Relaxed structures: TiAgZn3P4

One point defect at a time was put into TiAgZn3P4: Ti-on-P antisite; Ti vacancy; P-on-Ti antisite. The perfect cell has 36 atoms. Its lattice was held, and the atoms relaxed.

A neutral Ti-on-P antisite in TiAgZn3P4 (P-43m), 36-atom cell, relaxed in r2SCAN:
{"group": "R3m", "cell": {"a": 15.908, "c": 9.741}, "sites": [["Ag", "3a", 0, 0, 0.8646], ["Ag", "9b", 0.0212, 0.5106, 0.0118], ["P", "9b", 0.073, 0.146, 0.4443], ["P", "9b", 0.1614, 0.0807, 0.115], ["P", "9b", 0.1724, 0.3447, 0.0875], ["P", "18c", 0.0017, 0.2511, 0.7715], ["Ti", "3a", 0, 0, 0.2834], ["Ti", "3a", 0, 0, 0.5717], ["Ti", "9b", 0.1669, 0.3337, 0.8457], ["Zn", "9b", 0.0895, 0.1789, 0.1317], ["Zn", "9b", 0.1883, 0.0942, 0.87], ["Zn", "18c", 0.0857, 0.4187, 0.1889]]}

A neutral Ti-on-P antisite in TiAgZn3P4 (P-43m), 36-atom cell, relaxed in PBE:
{"group": "R3m", "cell": {"a": 16.017, "c": 9.809}, "sites": [["Ag", "3a", 0, 0, 0.855], ["Ag", "9b", 0.0195, 0.5097, 0.0118], ["P", "9b", 0.073, 0.1459, 0.4402], ["P", "9b", 0.1622, 0.0811, 0.1189], ["P", "9b", 0.1727, 0.3455, 0.0869], ["P", "18c", 0.0017, 0.2513, 0.7727], ["Ti", "3a", 0, 0, 0.2773], ["Ti", "3a", 0, 0, 0.5648], ["Ti", "9b", 0.0003, 0.5002, 0.5127], ["Zn", "9b", 0.0898, 0.1795, 0.132], ["Zn", "9b", 0.1894, 0.0947, 0.8737], ["Zn", "18c", 0.0863, 0.4195, 0.1897]]}

A neutral Ti vacancy in TiAgZn3P4 (P-43m), 36-atom cell, relaxed in r2SCAN:
{"group": "I-43m", "cell": {"a": 11.248}, "sites": [["Ag", "8c", 0.246, 0.246, 0.754], ["P", "8c", 0.1155, 0.1155, 0.8845], ["P", "24g", 0.1212, 0.1212, 0.3765], ["Ti", "6b", 0, 0, 0.5], ["Zn", "24g", 0, 0.2426, 0.2426]]}

A neutral Ti vacancy in TiAgZn3P4 (P-43m), 36-atom cell, relaxed in PBE:
{"group": "I-43m", "cell": {"a": 11.326}, "sites": [["Ag", "8c", 0.2466, 0.2466, 0.7534], ["P", "8c", 0.1155, 0.1155, 0.8845], ["P", "24g", 0.1207, 0.1207, 0.3766], ["Ti", "6b", 0, 0, 0.5], ["Zn", "24g", 0.0003, 0.2428, 0.7572]]}

A neutral P-on-Ti antisite in TiAgZn3P4 (P-43m), 36-atom cell, relaxed in r2SCAN:
{"group": "I-43m", "cell": {"a": 11.248}, "sites": [["Ag", "8c", 0.2429, 0.2429, 0.2429], ["P", "2a", 0, 0, 0], ["P", "8c", 0.1142, 0.1142, 0.8858], ["P", "24g", 0.1167, 0.3765, 0.6235], ["Ti", "6b", 0, 0, 0.5], ["Zn", "24g", 0.0014, 0.2449, 0.7551]]}

A neutral P-on-Ti antisite in TiAgZn3P4 (P-43m), 36-atom cell, relaxed in PBE:
{"group": "I-43m", "cell": {"a": 11.326}, "sites": [["Ag", "8c", 0.2417, 0.2417, 0.2417], ["P", "2a", 0, 0, 0], ["P", "8c", 0.1144, 0.1144, 0.8856], ["P", "24g", 0.1163, 0.3767, 0.6233], ["Ti", "6b", 0, 0, 0.5], ["Zn", "24g", 0.0023, 0.2449, 0.7551]]}
